Relaxed structures: R-3m Ti8C5(01-15) on I4/mmm WSi2(101)

2 cells of Ti8C5(01-15) on 9 of WSi2(101), with [1-321] along [1-2-1]; the film is strained by +0.3% and −2.1% in the plane and +0.5% along its normal. The learned potential PET-MAD placed the film on the substrate, for up to three pairs of terminations. DFT then relaxed up to 6 Å on each side of the interface, with the rest of the substrate held and the rest of the film rigid, and the same atoms of each slab alone.

The interface (50 C, 72 Si, 80 Ti and 36 W atoms), relaxed in r2SCAN+rVV10:
238
Lattice="6.4072 8.4275 0 -11.2126 4.2138 0 0 0 38.4" pbc="T T F"
Si -8.005 3.053 7.003
Si -4.802 3.053 7.003
Si -1.598 3.053 7.003
Si 1.606 3.053 7.003
Si -6.404 7.267 7.003
Si -3.2 7.267 7.003
Si 0.004 7.267 7.003
Si 3.207 7.267 7.003
Si -4.802 11.481 7.003
W -1.599 0.613 7.948
W -9.608 4.827 7.948
W -6.405 4.827 7.948
W -3.201 4.827 7.948
W 0.002 4.827 7.948
W 3.206 4.827 7.948
W -4.803 9.04 7.948
W -1.599 9.04 7.948
W 1.604 9.04 7.948
Si -3.201 2.4 8.844
Si 0.003 2.4 8.844
Si -8.006 6.614 8.844
Si -4.803 6.614 8.844
Si -1.599 6.613 8.844
Si 1.605 6.613 8.844
Si 4.808 6.614 8.844
Si -3.201 10.827 8.844
Si 0.003 10.827 8.844
Si -8.007 4.21 9.836
Si -4.804 4.21 9.836
Si -1.6 4.21 9.836
Si 1.604 4.21 9.836
Si -6.405 8.424 9.836
Si -3.202 8.424 9.836
Si 0.002 8.424 9.836
Si 3.206 8.424 9.836
Si -4.804 12.637 9.836
W -1.602 1.793 10.866
W -9.611 6.007 10.866
W -6.407 6.007 10.866
W -3.203 6.007 10.866
W 0 6.007 10.866
W 3.204 6.007 10.866
W -4.805 10.22 10.866
W -1.602 10.22 10.866
W 1.602 10.22 10.866
Si -6.406 3.591 11.826
Si -3.203 3.591 11.826
Si 0.001 3.591 11.826
Si -8.008 7.804 11.826
Si -4.805 7.804 11.826
Si -1.601 7.804 11.826
Si 1.603 7.804 11.826
Si 4.806 7.804 11.826
Si -3.203 12.018 11.826
Si -3.188 1.199 12.843
Si -0.015 1.19 12.842
Si -8.021 5.396 12.81
Si -4.794 5.386 12.817
Si -1.602 5.393 12.821
Si 1.604 5.408 12.802
Si -6.388 9.626 12.81
Si -3.2 9.619 12.815
Si 0.005 9.621 12.824
W -4.796 2.98 13.806
W -1.601 2.986 13.847
W 1.589 2.992 13.796
W -6.404 7.203 13.76
W -3.203 7.185 13.794
W -0.005 7.206 13.778
W 3.234 7.221 13.781
W -4.795 11.427 13.831
W -1.611 11.413 13.799
Si 3.239 4.803 14.732
Si -3.215 4.729 14.839
Si -9.641 4.783 14.829
Si -6.425 4.766 14.76
Si -0.011 4.778 14.786
Si -4.759 9.006 14.769
Si -1.614 9.006 14.787
Si 1.609 9.039 14.828
Si 4.793 9.014 14.93
Si 1.695 6.643 15.648
Si -7.984 6.579 15.685
Si -4.845 6.576 15.739
Si -1.63 6.574 15.761
Si 4.836 6.612 15.83
Si -0.032 10.753 15.829
Si -0.112 2.358 15.93
Si -3.188 10.806 15.864
Si -3.156 2.36 16.036
W 1.67 4.122 16.629
W -6.369 8.401 16.618
W -4.921 4.083 16.688
W -7.974 4.163 16.701
W -3.164 8.321 16.713
W -0.039 8.4 16.686
W 3.136 8.341 16.783
W -1.527 4.238 16.863
W -4.806 12.581 16.859
Si 0.187 6.077 17.272
Si -3.473 5.673 17.542
Si -9.52 5.873 17.501
Si -6.55 5.986 17.629
Si 3.149 5.996 17.601
Si -4.663 10.044 17.706
Si -1.535 10.165 17.796
Si 1.522 10.086 18.012
C 1.793 3.07 18.74
Ti -1.711 6.446 18.829
Si 4.599 8.71 18.829
Ti -4.677 7.461 18.862
Ti -7.543 8.246 18.946
Ti -0.304 2.454 19.056
Ti 0.954 4.934 19.13
C -1.027 4.416 19.214
Ti -2.875 3.695 19.445
C -3.673 5.671 19.449
C -6.511 6.535 19.49
Ti -5.6 4.709 19.676
Ti -8.365 5.694 19.824
Ti -2.484 9.033 19.93
Ti 0.463 7.978 19.965
Ti 3.165 6.82 20.062
Ti -5.316 10.15 20.126
C -1.931 1.837 20.204
C -7.432 4.082 20.548
C -1.434 7.329 20.609
C 1.29 6.182 20.705
C -4.324 8.361 20.655
C -7.108 9.306 20.712
Ti -0.607 5.456 21.218
Ti 2.673 9.665 21.213
Ti -3.307 6.609 21.285
Ti -6.147 7.573 21.29
Ti 5.394 8.614 21.303
Ti -0.168 10.752 21.256
Ti -2.898 11.785 21.316
Ti 2.265 4.436 21.453
C 0.769 8.927 21.814
C -2.028 10.003 21.822
C 3.548 7.88 21.904
C -4.845 11.061 21.893
Ti -1.537 2.863 22.5
Ti 4.436 6.086 22.547
Ti 1.698 7.128 22.501
Ti -1.147 8.216 22.458
Ti -3.883 9.241 22.493
Ti 1.27 1.82 22.596
Ti -4.32 3.95 22.573
Ti -7.145 4.948 22.559
C -0.618 1.118 23.14
C -3.4 2.164 23.109
C -6.203 3.201 23.149
C -9.009 4.245 23.177
C -3.001 7.44 23.212
C 2.581 5.332 23.254
Ti 3.912 8.825 23.732
Ti -1.668 10.891 23.731
Ti 1.141 9.882 23.768
Ti -4.482 11.995 23.803
Ti 0.706 4.528 23.925
Ti -2.133 5.604 23.907
Ti -4.875 6.635 23.912
Ti -7.744 7.698 23.933
C 1.609 2.723 24.483
C -1.195 3.776 24.483
C -3.998 4.83 24.483
C -6.801 5.883 24.483
Ti -0.24 1.957 25.067
Ti -3.119 3.027 25.07
Ti -5.846 4.064 25.067
Ti -8.725 5.134 25.07
Ti 2.893 6.122 25.158
Ti 0.102 7.201 25.206
Ti -2.714 8.229 25.158
Ti -5.505 9.308 25.206
C -4.976 2.255 25.784
C -10.583 4.362 25.784
C 1.03 5.416 25.783
C -1.772 6.468 25.784
C -4.577 7.523 25.783
C -7.379 8.575 25.784
Ti 1.954 3.629 26.351
Ti -0.834 4.721 26.396
Ti -3.652 5.736 26.351
Ti -6.44 6.828 26.396
Ti 5.165 7.802 26.498
Ti 2.304 8.871 26.503
Ti -0.441 9.909 26.498
Ti -3.302 10.978 26.503
C 3.251 7.056 27.073
C 0.449 8.112 27.083
C -2.355 9.163 27.073
C -5.157 10.219 27.083
Ti 1.34 6.309 27.664
Ti -1.414 7.349 27.661
Ti -4.267 8.415 27.664
Ti -7.021 9.456 27.661
Ti -1.867 2.032 27.782
Ti -4.683 3.04 27.765
Ti -7.473 4.139 27.782
Ti -10.289 5.147 27.765
C -0.544 5.502 28.347
C -6.15 7.609 28.347
C 5.465 8.664 28.39
C 2.659 9.714 28.395
C -0.142 10.771 28.39
C -2.947 11.821 28.395
Ti 0.778 8.976 28.943
Ti -4.828 11.083 28.943
Ti 0.331 3.689 29.014
Ti -2.412 4.725 29.013
Ti -5.275 5.796 29.014
Ti -8.018 6.832 29.013
Ti 3.603 7.971 29.055
Ti -2.003 10.078 29.055
C 1.286 1.886 29.682
C -1.52 2.941 29.669
C -4.321 3.993 29.682
C -7.127 5.048 29.669
Ti -0.254 6.285 30.183
Ti -5.86 8.392 30.183
Ti -0.677 1.139 30.266
Ti -3.346 2.142 30.268
Ti -6.283 3.245 30.266
Ti -8.953 4.249 30.268
Ti 2.578 5.323 30.351
Ti -3.028 7.43 30.351
C 3.931 8.822 30.85
C -1.675 10.929 30.85
C 0.736 4.659 31.02
C -2.074 5.718 31.017
C -4.87 6.766 31.02
C -7.68 7.824 31.017
Ti 1.65 2.848 31.419
Ti -3.956 4.955 31.419
Ti -1.143 3.934 31.476
Ti -6.749 6.041 31.476

The strained slab of R-3m Ti8C5(01-15) alone (50 C and 80 Ti atoms), relaxed in r2SCAN+rVV10:
130
Lattice="6.4072 8.4275 0 -11.2126 4.2138 0 0 0 25.92" pbc="T T F"
Ti 0.995 5.194 6.606
Ti -1.862 6.27 6.606
Ti -4.611 7.301 6.606
Ti -7.469 8.377 6.606
C -0.889 4.525 7.05
C -6.495 6.632 7.05
C 1.908 3.457 7.108
C -3.698 5.564 7.108
Ti -0.004 2.799 7.835
Ti -2.697 3.816 7.834
Ti -5.611 4.906 7.836
Ti -8.303 5.923 7.834
Ti 3.203 6.873 7.811
Ti -2.403 8.98 7.811
Ti 0.405 7.948 7.867
Ti -5.202 10.055 7.867
C -1.858 1.981 8.335
C -7.464 4.088 8.335
C 1.335 6.191 8.384
C -1.453 7.238 8.386
C -4.272 8.298 8.384
C -7.06 9.345 8.386
Ti -0.543 5.436 8.992
Ti -6.149 7.543 8.992
Ti 2.277 4.423 9.084
Ti -3.329 6.53 9.084
Ti 5.438 8.649 9.134
Ti 2.709 9.679 9.133
Ti -0.168 10.756 9.134
Ti -2.898 11.786 9.133
C 0.766 8.884 9.648
C -4.841 10.991 9.648
C 3.577 7.854 9.656
C -2.03 9.961 9.656
Ti 4.448 6.045 10.286
Ti 1.723 7.074 10.284
Ti -1.158 8.151 10.286
Ti -3.884 9.18 10.284
Ti 1.263 1.776 10.436
Ti -1.544 2.823 10.404
Ti -4.344 3.883 10.436
Ti -7.15 4.93 10.404
C -0.618 1.049 11.011
C -3.412 2.098 11.01
C -6.225 3.156 11.011
C -9.018 4.205 11.01
C 2.594 5.274 11.017
C -3.012 7.381 11.017
Ti 3.916 8.739 11.562
Ti 1.125 9.825 11.621
Ti -1.691 10.846 11.562
Ti -4.481 11.932 11.621
Ti 0.729 4.5 11.731
Ti -2.135 5.571 11.733
Ti -4.877 6.607 11.731
Ti -7.742 7.678 11.733
C 1.611 2.691 12.304
C -1.193 3.744 12.304
C -3.995 4.798 12.304
C -6.799 5.851 12.304
Ti -0.237 1.925 12.889
Ti -3.116 2.995 12.891
Ti -5.843 4.032 12.889
Ti -8.722 5.102 12.891
Ti 2.895 6.09 12.979
Ti 0.104 7.169 13.027
Ti -2.711 8.197 12.979
Ti -5.502 9.276 13.027
C -4.974 2.223 13.606
C -10.58 4.33 13.606
C 1.032 5.384 13.604
C -1.77 6.436 13.606
C -4.574 7.491 13.604
C -7.376 8.543 13.606
Ti 1.957 3.597 14.172
Ti -0.831 4.689 14.217
Ti -3.649 5.704 14.172
Ti -6.438 6.796 14.217
Ti 5.168 7.77 14.32
Ti 2.307 8.839 14.324
Ti -0.439 9.877 14.32
Ti -3.299 10.946 14.324
C 3.254 7.024 14.895
C 0.452 8.08 14.905
C -2.353 9.131 14.895
C -5.155 10.187 14.905
Ti 1.342 6.277 15.486
Ti -1.412 7.317 15.483
Ti -4.264 8.383 15.486
Ti -7.018 9.424 15.483
Ti -1.864 2 15.603
Ti -4.681 3.008 15.586
Ti -7.471 4.107 15.603
Ti -10.287 5.115 15.586
C -0.541 5.47 16.169
C -6.148 7.576 16.169
C 5.467 8.632 16.212
C 2.662 9.682 16.216
C -0.139 10.739 16.212
C -2.945 11.789 16.216
Ti 0.333 3.657 16.836
Ti -2.409 4.693 16.834
Ti -5.273 5.764 16.836
Ti -8.015 6.8 16.834
Ti 0.781 8.944 16.764
Ti -4.825 11.051 16.764
Ti 3.606 7.939 16.877
Ti -2.001 10.046 16.877
C 1.288 1.854 17.504
C -1.518 2.909 17.49
C -4.318 3.961 17.504
C -7.124 5.016 17.49
Ti -0.251 6.253 18.005
Ti -5.858 8.36 18.005
Ti -0.674 1.107 18.087
Ti -3.344 2.11 18.09
Ti -6.28 3.213 18.087
Ti -8.95 4.217 18.09
Ti 2.581 5.291 18.173
Ti -3.026 7.398 18.173
C 3.934 8.79 18.671
C -1.673 10.897 18.671
C 0.739 4.627 18.841
C -2.071 5.685 18.839
C -4.867 6.734 18.841
C -7.678 7.792 18.839
Ti 1.653 2.817 19.24
Ti -3.953 4.923 19.24
Ti -1.14 3.902 19.298
Ti -6.746 6.009 19.298

The interface (50 C, 72 Si, 80 Ti and 36 W atoms), relaxed in r2SCAN+rVV10:
238
Lattice="6.4072 8.4275 0 -11.2126 4.2138 0 0 0 38.4" pbc="T T F"
Si -8.005 3.053 7.046
Si -4.802 3.053 7.046
Si -1.598 3.053 7.046
Si 1.606 3.053 7.046
Si -6.404 7.267 7.046
Si -3.2 7.267 7.046
Si 0.004 7.267 7.046
Si 3.207 7.267 7.046
Si -4.802 11.481 7.046
W -1.599 0.613 7.991
W -9.608 4.827 7.991
W -6.405 4.827 7.991
W -3.201 4.827 7.991
W 0.002 4.827 7.991
W 3.206 4.827 7.991
W -4.803 9.04 7.991
W -1.599 9.04 7.991
W 1.604 9.04 7.991
Si -3.201 2.4 8.887
Si 0.003 2.4 8.887
Si -8.006 6.614 8.887
Si -4.803 6.614 8.887
Si -1.599 6.613 8.887
Si 1.605 6.613 8.887
Si 4.808 6.614 8.887
Si -3.201 10.827 8.887
Si 0.003 10.827 8.887
Si -8.007 4.21 9.879
Si -4.804 4.21 9.879
Si -1.6 4.21 9.879
Si 1.604 4.21 9.879
Si -6.405 8.424 9.879
Si -3.202 8.424 9.879
Si 0.002 8.424 9.879
Si 3.206 8.424 9.879
Si -4.804 12.637 9.879
W -1.602 1.793 10.909
W -9.611 6.007 10.909
W -6.407 6.007 10.909
W -3.203 6.007 10.909
W 0 6.007 10.909
W 3.204 6.007 10.909
W -4.805 10.22 10.909
W -1.602 10.22 10.909
W 1.602 10.22 10.909
Si -6.406 3.591 11.869
Si -3.203 3.591 11.869
Si 0.001 3.591 11.869
Si -8.008 7.804 11.869
Si -4.805 7.804 11.869
Si -1.601 7.804 11.869
Si 1.603 7.804 11.869
Si 4.806 7.804 11.869
Si -3.203 12.018 11.869
Si -1.607 5.406 12.841
Si 1.611 5.411 12.824
Si -6.39 9.63 12.841
Si -0.023 1.185 12.875
Si -8.01 5.388 12.862
Si -4.802 5.388 12.86
Si -3.197 9.63 12.866
Si 0.01 9.634 12.873
Si 3.201 9.626 12.887
W 1.587 2.977 13.797
W -6.403 7.191 13.816
W 0.01 7.236 13.807
W 3.224 7.233 13.832
W -4.801 2.989 13.921
W -1.62 2.983 13.875
W -3.202 7.201 13.861
W -4.809 11.428 13.878
W -1.598 11.408 13.867
Si 0.005 4.796 14.743
Si 3.258 4.8 14.735
Si -3.184 4.737 14.824
Si -4.78 9.015 14.814
Si -6.426 4.747 14.875
Si -9.647 4.788 14.872
Si -1.607 9.026 14.868
Si 1.586 9.045 14.931
Si 4.768 9.007 14.986
Si -1.456 6.637 15.734
Si 1.68 6.626 15.69
Si -8.049 6.565 15.758
Si -4.924 6.599 15.767
Si -0.036 2.34 15.883
Si 4.778 6.62 15.862
Si -3.238 10.83 15.885
Si -0.011 10.818 15.929
Si -3.132 2.345 16.038
W 1.662 4.177 16.521
W -6.377 8.383 16.687
W -8.07 4.15 16.763
W -1.44 4.215 16.752
W -3.165 8.369 16.813
W 3.081 8.313 16.912
W 6.359 8.368 16.926
W -0.094 8.452 16.941
W -4.804 4.153 16.953
Si -3.188 5.872 17.1
Si 0.249 6.109 17.458
Si -6.628 5.825 17.634
Si 3.106 5.842 17.635
Si -4.817 10.146 17.641
Si -9.623 6.029 17.734
Si -1.72 10.299 17.997
Si 1.466 10.093 18.399
Ti -4.688 6.941 18.776
Ti -1.75 5.818 18.917
Ti -7.61 7.872 18.908
Si 4.619 8.515 18.864
Ti 0.873 4.432 18.985
C -0.292 9.37 18.981
C -5.121 11.398 19.048
C -3.798 5.049 19.058
C -1.061 3.809 19.17
C 1.754 2.638 19.48
C -6.521 6.128 19.463
Ti -5.643 4.253 19.589
Ti -0.216 1.982 19.732
Ti -2.9 3.301 19.799
Ti 0.444 7.41 19.841
Ti -2.324 8.468 19.894
Ti -8.305 5.295 20.006
Ti 3.165 6.322 20.073
Ti -5.23 9.516 20.055
C -4.26 7.744 20.595
C 1.324 5.576 20.675
C -1.432 6.739 20.662
C -7.096 8.806 20.683
Ti -3.355 5.911 21.15
Ti 2.746 9.041 21.135
Ti -0.115 10.104 21.074
Ti -0.631 4.85 21.207
Ti 5.501 7.962 21.248
Ti -3.014 11.171 21.198
Ti 2.237 3.758 21.312
Ti -6.184 6.999 21.265
C 0.815 8.373 21.733
C -1.991 9.426 21.737
C -2.5 4.074 21.777
C -8.034 6.171 21.886
C 3.597 7.272 21.86
C -4.837 10.406 21.891
Ti -1.054 7.672 22.405
Ti -1.55 2.289 22.547
Ti -4.323 3.337 22.539
Ti 1.688 6.605 22.48
Ti -3.847 8.678 22.471
Ti -6.71 9.721 22.49
Ti -7.155 4.363 22.552
Ti -9.933 5.408 22.563
C -3.408 1.528 23.097
C -6.211 2.558 23.101
C -9.023 3.612 23.13
C -0.621 0.453 23.167
Ti 3.875 8.175 23.714
Ti 1.155 9.199 23.651
Ti -1.719 10.257 23.669
Ti -4.457 11.291 23.736
Ti -2.141 4.912 23.796
Ti -7.74 7.004 23.835
Ti 0.681 3.896 23.867
Ti -4.918 5.999 23.868
C -1.192 3.157 24.432
C -3.996 4.212 24.431
C -6.798 5.264 24.432
C -9.602 6.319 24.431
C 2.011 7.371 24.432
C -3.595 9.478 24.432
Ti -3.067 2.425 25.011
Ti -8.673 4.532 25.011
Ti -0.251 1.396 25.058
Ti -5.857 3.503 25.058
Ti 0.154 6.598 25.146
Ti -5.453 8.705 25.146
Ti 2.883 5.564 25.151
Ti -2.723 7.671 25.151
C 1.033 4.796 25.733
C -1.771 5.85 25.732
C -4.574 6.903 25.733
C -7.378 7.957 25.732
Ti 1.913 2.993 26.3
Ti -0.825 4.029 26.295
Ti -3.693 5.1 26.3
Ti -6.431 6.136 26.295
Ti 2.312 8.189 26.409
Ti -3.294 10.296 26.409
Ti 5.128 7.168 26.465
Ti -0.478 9.275 26.465
C 0.048 2.214 27.015
C -5.558 4.321 27.015
C 3.255 6.435 27.034
C 0.446 7.491 27.032
C -2.352 8.542 27.034
C -5.16 9.598 27.032
Ti 1.376 5.707 27.605
Ti -1.426 6.765 27.63
Ti -4.231 7.814 27.605
Ti -7.032 8.872 27.63
Ti -1.808 1.441 27.747
Ti -7.414 3.548 27.747
Ti -4.694 2.521 27.751
Ti -10.3 4.628 27.751
C 5.468 8.06 28.378
C 2.671 9.127 28.375
C -0.138 10.167 28.378
C -2.936 11.234 28.375
Ti 0.367 3.067 28.926
Ti -5.24 5.174 28.926
Ti 3.608 7.267 28.902
Ti 0.731 8.344 28.904
Ti -1.998 9.374 28.902
Ti -4.875 10.451 28.904
Ti -2.43 4.145 29.014
Ti -8.036 6.251 29.014
C -1.501 2.368 29.628
C -4.302 3.42 29.632
C -7.108 4.475 29.628
C -9.908 5.527 29.632
C -1.101 7.627 29.714
C -6.707 9.734 29.714
Ti -0.561 0.621 30.224
Ti -3.372 1.65 30.153
Ti -6.167 2.727 30.224
Ti -8.978 3.757 30.153
Ti 2.643 4.698 30.198
Ti -0.258 5.784 30.202
Ti -2.963 6.804 30.198
Ti -5.864 7.89 30.202
C 0.748 4.067 30.952
C -2.068 5.089 30.966
C -4.858 6.174 30.952
C -7.674 7.196 30.966
Ti 1.655 2.302 31.419
Ti -1.103 3.336 31.418
Ti -3.952 4.409 31.419
Ti -6.71 5.443 31.418

The strained slab of R-3m Ti8C5(01-15) alone (50 C and 80 Ti atoms), relaxed in r2SCAN+rVV10:
130
Lattice="6.4072 8.4275 0 -11.2126 4.2138 0 0 0 25.92" pbc="T T F"
Ti 0.966 4.652 6.645
Ti -1.84 5.704 6.612
Ti -4.635 6.778 6.644
Ti -7.421 7.795 6.603
C 1.911 2.908 7.096
C -0.901 3.943 7.091
C -3.713 4.974 7.073
C -6.489 6.019 7.096
C -0.519 9.203 7.282
Ti -5.545 4.315 7.717
Ti 0.107 2.172 7.778
Ti 3.144 6.308 7.85
Ti 0.366 7.473 7.811
Ti -2.321 8.478 7.822
Ti -5.19 9.412 7.845
Ti -2.723 3.308 7.862
Ti -8.407 5.405 7.89
C -10.303 4.553 8.319
C 1.339 5.595 8.426
C -1.466 6.68 8.417
C -4.293 7.705 8.437
C -7.068 8.793 8.398
Ti -3.324 5.903 9.046
Ti -0.192 10.077 9.049
Ti 2.281 3.796 9.066
Ti -0.583 4.875 9.053
Ti -6.197 6.948 9.06
Ti 2.628 9.069 9.144
Ti -3.006 11.229 9.126
Ti 5.508 8.076 9.172
C 3.562 7.281 9.634
C -2.446 4.095 9.731
C -8.049 6.203 9.743
C 0.743 8.316 9.704
C -2.045 9.354 9.706
C -4.861 10.432 9.659
Ti 1.683 6.563 10.342
Ti -1.126 7.563 10.305
Ti -3.909 8.67 10.342
Ti -6.726 9.725 10.252
Ti -4.332 3.317 10.431
Ti -7.177 4.374 10.447
Ti -9.931 5.398 10.41
Ti -1.589 2.283 10.451
C -3.441 1.509 11.028
C -6.243 2.561 11.043
C -9.042 3.614 11.038
C -0.639 0.45 11.05
Ti 3.846 8.132 11.591
Ti 1.113 9.171 11.59
Ti -1.754 10.239 11.582
Ti -4.492 11.266 11.613
Ti 0.67 3.888 11.741
Ti -2.153 4.904 11.693
Ti -4.936 5.999 11.745
Ti -7.763 7.01 11.701
C 1.591 2.102 12.317
C -1.212 3.155 12.319
C -4.016 4.209 12.317
C -6.818 5.262 12.319
C 1.992 7.369 12.318
C -3.615 9.476 12.318
Ti -0.271 1.393 12.944
Ti -3.087 2.423 12.897
Ti -5.877 3.5 12.944
Ti -8.693 4.53 12.897
Ti 2.863 5.562 13.037
Ti 0.134 6.596 13.032
Ti -2.743 7.669 13.037
Ti -5.472 8.703 13.032
C 1.013 4.794 13.619
C -1.791 5.848 13.618
C -4.593 6.901 13.619
C -7.397 7.955 13.618
Ti 1.893 2.99 14.186
Ti -0.845 4.026 14.181
Ti -3.713 5.097 14.186
Ti -6.451 6.133 14.181
Ti 2.293 8.187 14.295
Ti -3.314 10.294 14.295
Ti 5.108 7.166 14.351
Ti -0.498 9.272 14.351
C 0.028 2.211 14.902
C -5.578 4.318 14.902
C 3.235 6.433 14.92
C 0.427 7.489 14.919
C -2.371 8.54 14.92
C -5.18 9.596 14.919
Ti 1.356 5.705 15.492
Ti -1.445 6.762 15.516
Ti -4.25 7.811 15.492
Ti -7.052 8.869 15.516
Ti -1.828 1.438 15.633
Ti -4.713 2.518 15.638
Ti -7.434 3.545 15.633
Ti -10.32 4.625 15.638
C 5.448 8.058 16.264
C 2.651 9.125 16.261
C -0.158 10.165 16.264
C -2.956 11.232 16.261
Ti 0.347 3.065 16.812
Ti -5.26 5.172 16.812
Ti 3.588 7.265 16.788
Ti 0.711 8.342 16.79
Ti -2.018 9.372 16.788
Ti -4.895 10.449 16.79
Ti -2.449 4.142 16.901
Ti -8.056 6.249 16.901
C -1.521 2.366 17.515
C -4.322 3.418 17.518
C -7.128 4.473 17.515
C -9.928 5.525 17.518
C -1.121 7.625 17.6
C -6.727 9.732 17.6
Ti -3.391 1.648 18.039
Ti -8.998 3.755 18.039
Ti -0.58 0.618 18.111
Ti -6.187 2.725 18.111
Ti 2.623 4.695 18.084
Ti -0.278 5.781 18.089
Ti -2.983 6.802 18.084
Ti -5.884 7.888 18.089
C 0.728 4.064 18.839
C -4.878 6.171 18.839
C -2.087 5.087 18.852
C -7.694 7.193 18.852
Ti 1.635 2.3 19.305
Ti -1.123 3.333 19.304
Ti -3.971 4.407 19.305
Ti -6.729 5.44 19.304
